Relaxed structures: AgMnTiS4

Biaxial strain was applied to AgMnTiS4 in the (001) plane. Positive strain is tensile. The atoms and the rest of the lattice relaxed, so that the only stress is the imposed one.

AgMnTiS4 (Imma), -3% biaxial strain in the (001) plane, spin-polarized, relaxed in r2SCAN:
{"group": "Imma", "cell": {"a": 6.86, "b": 6.971, "c": 11.26}, "sites": [["Ag", "4e", 0, 0.25, 0.3854], ["Mn", "4a", 0, 0, 0], ["S", "8h", 0, 0.0114, 0.7608], ["S", "8i", 0.2291, 0.25, 0.9735], ["Ti", "4d", 0.25, 0.25, 0.75]]}

AgMnTiS4 (Imma), -3% biaxial strain in the (001) plane, spin-polarized, relaxed in PBEsol:
{"group": "C2/m", "cell": {"a": 12.632, "b": 6.84, "c": 6.982, "beta": 123.55}, "sites": [["Ag", "4i", 0.1239, 0.5, 0.874], ["Mn", "2a", 0, 0, 0], ["Mn", "2c", 0, 0, 0.5], ["S", "4i", 0.2287, 0, 0.717], ["S", "4i", 0.2288, 0, 0.2405], ["S", "8j", 0.0173, 0.2257, 0.2673], ["Ti", "4f", 0.25, 0.25, 0.5]]}

AgMnTiS4 (Imma), -1.5% biaxial strain in the (001) plane, spin-polarized, relaxed in r2SCAN:
{"group": "C2/m", "cell": {"a": 13.108, "b": 6.966, "c": 7.079, "beta": 122.68}, "sites": [["Ag", "4i", 0.1154, 0.5, 0.3657], ["Mn", "2a", 0, 0, 0], ["Mn", "2c", 0, 0, 0.5], ["S", "4i", 0.2414, 0, 0.2252], ["S", "4i", 0.2416, 0, 0.7579], ["S", "8j", 0.023, 0.2255, 0.773], ["Ti", "4e", 0.25, 0.25, 0]]}

AgMnTiS4 (Imma), -1.5% biaxial strain in the (001) plane, spin-polarized, relaxed in PBEsol:
{"group": "C2/m", "cell": {"a": 12.501, "b": 6.946, "c": 7.09, "beta": 124.55}, "sites": [["Ag", "4i", 0.1237, 0.5, 0.8738], ["Mn", "2a", 0, 0, 0], ["Mn", "2c", 0, 0, 0.5], ["S", "4i", 0.2323, 0, 0.7162], ["S", "4i", 0.2323, 0, 0.2484], ["S", "8j", 0.0136, 0.2211, 0.2636], ["Ti", "4f", 0.25, 0.25, 0.5]]}

AgMnTiS4 (Imma), +1.5% biaxial strain in the (001) plane, spin-polarized, relaxed in r2SCAN:
{"group": "Imma", "cell": {"a": 7.178, "b": 7.295, "c": 10.519}, "sites": [["Ag", "4e", 0, 0.25, 0.6193], ["Mn", "4a", 0, 0, 0], ["S", "8h", 0, 0.025, 0.2447], ["S", "8i", 0.2199, 0.25, 0.0155], ["Ti", "4c", 0.25, 0.25, 0.25]]}

AgMnTiS4 (Imma), +1.5% biaxial strain in the (001) plane, spin-polarized, relaxed in PBEsol:
{"group": "Imma", "cell": {"a": 7.158, "b": 7.306, "c": 9.852}, "sites": [["Ag", "4e", 0, 0.25, 0.3769], ["Mn", "4a", 0, 0, 0], ["S", "8h", 0, 0.0244, 0.7599], ["S", "8i", 0.2131, 0.25, 0.9938], ["Ti", "4d", 0.25, 0.25, 0.75]]}

AgMnTiS4 (Imma), +3% biaxial strain in the (001) plane, spin-polarized, relaxed in r2SCAN:
{"group": "Imma", "cell": {"a": 7.284, "b": 7.403, "c": 10.141}, "sites": [["Ag", "4e", 0, 0.25, 0.6249], ["Mn", "4a", 0, 0, 0], ["S", "8h", 0, 0.0265, 0.2405], ["S", "8i", 0.2226, 0.25, 0.0123], ["Ti", "4c", 0.25, 0.25, 0.25]]}

AgMnTiS4 (Imma), +3% biaxial strain in the (001) plane, spin-polarized, relaxed in PBEsol:
{"group": "Imma", "cell": {"a": 7.264, "b": 7.414, "c": 9.636}, "sites": [["Ag", "4e", 0, 0.25, 0.6227], ["Mn", "4a", 0, 0, 0], ["S", "8h", 0, 0.0282, 0.2442], ["S", "8i", 0.2097, 0.25, 0.0024], ["Ti", "4c", 0.25, 0.25, 0.25]]}

AgMnTiS4 (Imma), +3% biaxial strain in the (001) plane, other dimensions held, spin-polarized, relaxed in r2SCAN:
{"group": "C2/m", "cell": {"a": 13.085, "b": 7.284, "c": 7.403, "beta": 124.44}, "sites": [["Ag", "4i", 0.1167, 0.5, 0.3668], ["Mn", "2a", 0, 0, 0], ["Mn", "2c", 0, 0, 0.5], ["S", "4i", 0.2478, 0, 0.2199], ["S", "4i", 0.2478, 0, 0.7758], ["S", "8j", 0.0179, 0.2175, 0.7679], ["Ti", "4e", 0.25, 0.25, 0]]}

AgMnTiS4 (Imma), +3% biaxial strain in the (001) plane, other dimensions held, spin-polarized, relaxed in PBEsol:
{"group": "Imma", "cell": {"a": 7.264, "b": 7.414, "c": 10.07}, "sites": [["Ag", "4e", 0, 0.25, 0.3759], ["Mn", "4a", 0, 0, 0], ["S", "8h", 0, 0.026, 0.761], ["S", "8i", 0.2154, 0.25, 0.9907], ["Ti", "4d", 0.25, 0.25, 0.75]]}
